Relaxed surfaces of Zr3Bi2Te (Cmcm)

Miller indices refer to the conventional cell with roughly a = 3.9 Å, b = 10.8 Å, c = 14.4 Å. A slab's termination, or an adsorbate's site, needn't be the most stable one. Unless it was free, the lattice is the bulk crystal's, which may come from another functional.

A (010) slab (8 Bi, 4 Te and 12 Zr atoms), relaxed in r2SCAN+rVV10:
24
Lattice="3.854 0 0 0 14.3319 0 0 0 23.9624" pbc="T T F"
Te 0 10.749 7.509
Bi 0 0.738 7.646
Bi 0 6.428 7.646
Zr 0 3.583 8.32
Zr 1.927 8.731 8.578
Zr 1.927 12.767 8.578
Zr 1.927 1.569 10.044
Zr 1.927 5.597 10.044
Zr 0 10.749 10.523
Bi 0 7.844 10.783
Bi 0 13.654 10.783
Te 0 3.583 11.222
Te 1.927 10.749 12.741
Bi 1.927 0.678 13.179
Bi 1.927 6.488 13.179
Zr 1.927 3.583 13.44
Zr 0 8.735 13.918
Zr 0 12.763 13.918
Zr 0 1.565 15.385
Zr 0 5.601 15.385
Zr 1.927 10.749 15.643
Bi 1.927 7.904 16.316
Bi 1.927 13.594 16.316
Te 1.927 3.583 16.454
